Relaxed structures from a DFT study of the aqueous cleavage of the Ge-Ge bond of Ge(GeH3)(OH)2-GeH3 (a cluster model of germanium) by water (helped by H3PO4); 3 further explicit waters

They can include metastable forms and fragments. Learned potentials proposed many of the starting structures.

The reactants' complex (3 Ge, 19 H, 10 O and 1 P atoms, singlet), relaxed in B3LYP-D4 in a continuum of water:
33
pbc="F F F"
O 0.823 0.893 -0.36
Ge 2.093 -0.341 0.15
O 1.103 -1.86 0.491
Ge 3.313 -0.862 -1.895
Ge 3.092 0.411 2.251
O -2.99 1.431 0.304
O -0.874 0.018 -2.039
P -1.666 -1.279 -1.617
O -2.622 -1.675 -2.675
O -0.634 -2.425 -1.324
O -2.323 -0.971 -0.214
O -0.679 1.546 1.827
O -0.914 -1.16 2.217
O -2.378 2.42 -2.197
H 0.321 1.236 0.423
H 0.512 -1.725 1.269
H 4.275 -2.03 -1.622
H 2.298 -1.255 -2.983
H 4.107 0.379 -2.336
H 4.3 -0.484 2.578
H 2.041 0.303 3.37
H 3.549 1.871 2.093
H -2.64 0.002 -0.044
H -2.228 1.668 0.88
H -0.184 0.374 -1.354
H -0.734 0.63 2.188
H 0.072 -2.22 -0.61
H -0.367 2.11 2.55
H -2.838 1.909 -0.548
H -1.322 -1.643 2.951
H -1.528 -1.248 1.456
H -3.113 2.378 -2.827
H -1.865 1.599 -2.351

The products' complex (3 Ge, 19 H, 10 O and 1 P atoms, singlet), relaxed in B3LYP-D4 in a continuum of water:
33
pbc="F F F"
O 0.813 -1.887 0.878
Ge 1.432 -0.176 0.896
O 0.494 0.633 -0.414
Ge 3.856 0.095 0.808
Ge -1.301 3.504 0.992
O 1.609 0.323 -2.811
O -1.03 -2.358 -0.891
P -2.359 -1.508 -0.73
O -1.954 0.005 -0.833
O -2.895 -1.752 0.725
O -3.351 -1.91 -1.749
O -2.014 -0.363 2.69
O 0.577 0.398 2.38
O 0.476 -2.116 -3.27
H 1.519 -2.553 0.889
H 0.936 0.565 -1.311
H 4.323 -0.497 -0.527
H 4.13 1.601 0.893
H 4.437 -0.663 2.008
H -2.201 2.367 1.501
H 0.1 3.372 1.615
H -1.91 4.858 1.402
H 1.198 -0.542 -3.07
H 1.28 0.966 -3.457
H -0.313 -2.207 -0.189
H -0.979 0.25 -0.634
H -2.502 -1.186 1.485
H -1.071 -0.079 2.573
H -2.521 0.463 2.715
H -1.193 3.434 -0.54
H 0.642 1.362 2.495
H -0.12 -2.165 -4.033
H -0.105 -2.235 -2.488

An intermediate (3 Ge, 19 H, 10 O and 1 P atoms, singlet), relaxed in B3LYP-D4 in a continuum of water:
33
pbc="F F F"
O 0.606 -1.202 -2.595
Ge -0.824 -0.744 -1.623
O -0.666 -1.764 -0.123
Ge -2.946 -0.966 -2.794
Ge -3.224 -1.184 1.888
O 1.474 0.651 2.294
O 4.256 1.596 -1.697
P 3.011 1.052 -0.897
O 3.261 1.525 0.578
O 2.816 -0.43 -0.997
O 1.861 1.88 -1.532
O -0.923 1.579 1.511
O -0.443 0.962 -1.101
O 1.591 -1.588 0.97
H 1.438 -0.982 -2.118
H -1.456 -1.664 0.502
H -3.169 -2.457 -3.073
H -2.849 -0.156 -4.093
H -4.02 -0.401 -1.856
H -3.072 0.309 2.478
H -4.732 -0.957 1.414
H -3.611 -1.815 3.303
H 0.574 1.035 2.106
H 1.637 0.749 3.245
H 5.113 1.2 -1.457
H 2.588 1.218 1.267
H 2.14 -1.216 0.199
H -1.697 1.089 1.866
H -1.11 2.517 1.678
H -0.687 1.174 -0.162
H 0.902 1.503 -1.366
H 0.629 -1.701 0.569
H 1.532 -0.812 1.615

An intermediate (3 Ge, 19 H, 10 O and 1 P atoms, singlet), relaxed in B3LYP-D4 in a continuum of water:
33
pbc="F F F"
O 0.643 -1.18 -2.569
Ge -0.798 -0.673 -1.66
O -0.716 -1.726 -0.106
Ge -2.958 -0.98 -2.74
Ge -3.068 -1.215 1.938
O 1.463 0.754 2.307
O 4.428 1.554 -1.485
P 3.095 1.007 -0.838
O 3.358 1.38 0.656
O 2.844 -0.446 -1.074
O 1.957 1.913 -1.413
O -0.962 1.652 1.466
O -0.395 0.994 -1.091
O 1.537 -1.687 1.016
H 1.473 -0.935 -2.087
H -1.515 -1.594 0.597
H -3.145 -2.488 -2.936
H -2.904 -0.222 -4.071
H -3.988 -0.388 -1.774
H -4.603 -1.25 1.538
H -3.22 -1.9 3.362
H -3.084 0.29 2.486
H 0.574 1.13 2.076
H 1.62 0.964 3.241
H 4.519 1.384 -2.44
H 2.611 1.162 1.314
H 2.096 -1.355 0.273
H -1.72 1.15 1.835
H -1.173 2.588 1.612
H -0.688 1.219 -0.168
H 1.004 1.54 -1.3
H 0.208 -1.721 0.399
H 1.507 -0.92 1.634
